Relaxed surfaces of Ca3SbN (Pm-3m)

Miller indices refer to the conventional cell with roughly a = 4.8 Å. A slab's termination, or an adsorbate's site, needn't be the most stable one. Unless it was free, the lattice is the bulk crystal's, which may come from another functional.

A (310) slab (42 Ca, 14 N and 14 Sb atoms), relaxed in r2SCAN:
70
Lattice="9.6915 0 0 0 15.3237 0 0 0 25.7466" pbc="T T F"
Ca 2.423 12.458 7.62
Ca 2.423 5.252 7.803
N 2.423 3.13 8.316
Ca 5.05 3.219 8.291
Ca 9.488 3.219 8.291
Sb 0.05 10.675 8.405
Sb 4.795 10.675 8.405
N 7.269 2.833 8.491
Ca 7.269 8.486 8.983
Ca 2.423 8.616 9.089
Ca 2.423 0.855 9.163
Ca 7.269 0.745 9.305
N 2.423 13.814 9.494
Sb 0.069 6.136 9.778
Sb 4.777 6.136 9.778
Ca 4.921 13.616 9.795
Ca 9.616 13.616 9.795
N 7.269 13.853 9.963
Ca 7.269 11.493 10.277
Ca 7.269 3.989 10.496
Ca 2.423 11.472 10.63
Ca 2.423 3.808 10.664
Sb 0.049 1.496 11.306
Sb 4.797 1.496 11.306
N 2.423 9.181 11.332
Ca 4.851 9.23 11.282
N 7.269 9.164 11.277
Ca 9.687 9.23 11.282
Ca 2.423 6.907 12.126
Ca 7.269 6.919 12.054
Ca 2.423 14.533 12.22
Ca 7.269 14.467 12.162
N 7.269 4.619 12.836
Ca 0 4.597 12.873
N 2.423 4.576 12.911
Ca 4.846 4.597 12.873
Sb 0 12.259 12.873
Sb 4.846 12.259 12.873
Ca 7.269 9.985 13.526
Ca 7.269 2.287 13.621
Ca 2.423 10.051 13.584
Ca 2.423 2.275 13.692
N 7.269 0.014 14.414
Sb 4.894 7.698 14.44
Sb 9.643 7.698 14.44
N 2.423 0.03 14.47
Ca 0.005 15.288 14.465
Ca 4.841 15.288 14.465
Ca 7.269 5.387 15.083
Ca 7.269 13.046 15.117
Ca 2.423 5.205 15.25
Ca 2.423 13.025 15.469
N 2.423 10.665 15.783
Sb 4.915 3.058 15.969
Sb 9.623 3.058 15.969
Ca 0.075 10.902 15.952
Ca 4.77 10.902 15.952
N 7.269 10.703 16.253
Ca 2.423 8.449 16.442
Ca 7.269 8.34 16.583
Ca 7.269 0.578 16.658
Ca 2.423 0.709 16.764
N 2.423 6.361 17.255
Sb 4.896 13.843 17.341
Sb 9.641 13.843 17.341
N 7.269 6.065 17.43
Ca 0.204 5.975 17.455
Ca 4.642 5.975 17.455
Ca 7.269 3.942 17.943
Ca 7.269 12.06 18.127

A (310) slab (21 Ca, 7 N and 7 Sb atoms), relaxed in r2SCAN with the first 15 atoms held:
35
Lattice="4.8458 0 0 0 15.3237 0 0 0 26.5127" pbc="T T F"
Ca 2.423 2.299 11.341
Ca 2.423 9.96 11.341
Ca 0 0 12.107
N 2.423 0 12.107
Sb 0 7.662 12.107
Ca 2.423 5.363 12.873
Ca 2.423 13.025 12.873
Sb 0 3.065 13.639
Ca 0 10.727 13.639
N 2.423 10.727 13.639
Ca 2.423 0.766 14.406
Ca 2.423 8.428 14.406
Ca 0 6.129 15.172
N 2.423 6.129 15.172
Sb 0 13.791 15.172
Ca 0 14.152 7.384
N 2.423 13.616 7.641
Ca 2.423 11.546 8.389
N 2.423 9.162 9.129
Sb 0 1.456 9.237
Ca 0 9.205 9.154
Ca 2.423 14.696 9.69
Ca 2.423 6.886 9.957
Ca 0 4.37 10.406
Sb 0 12.181 10.582
N 2.423 4.711 10.698
Ca 2.423 3.921 15.85
Ca 2.423 11.218 15.906
Sb 0 9.122 16.545
Ca 0 1.68 16.609
N 2.423 1.483 16.901
Ca 2.423 6.96 17.408
Ca 2.423 14.646 17.366
Sb 0 4.551 18.109
Ca 2.423 2.721 18.878

A (100) slab (18 Ca, 6 N and 6 Sb atoms), relaxed in r2SCAN:
30
Lattice="4.8458 0 0 0 9.6915 0 0 0 29.5573" pbc="T T F"
Ca 0 6.845 7.57
N 2.423 7.383 7.617
Ca 2.423 9.484 7.731
Sb 0 0.136 9.796
Ca 2.423 6.991 9.906
Ca 2.423 2.679 10.037
Sb 0 4.854 10.114
Ca 2.423 0.026 12.242
N 2.423 2.474 12.326
Ca 0 7.318 12.332
Ca 0 2.471 12.372
N 2.423 7.32 12.368
Ca 2.423 4.908 12.466
Sb 0 0.049 14.714
Ca 2.423 2.473 14.788
Sb 0 4.894 14.843
Ca 2.423 7.318 14.769
Ca 2.423 0.062 17.091
Ca 0 2.473 17.225
N 2.423 2.474 17.189
Ca 0 7.317 17.185
N 2.423 7.32 17.232
Ca 2.423 4.872 17.315
Sb 0 0.008 19.443
Ca 2.423 7.525 19.52
Ca 2.423 2.146 19.651
Sb 0 4.982 19.762
Ca 2.423 4.639 21.826
N 2.423 2.537 21.94
Ca 0 1.999 21.987
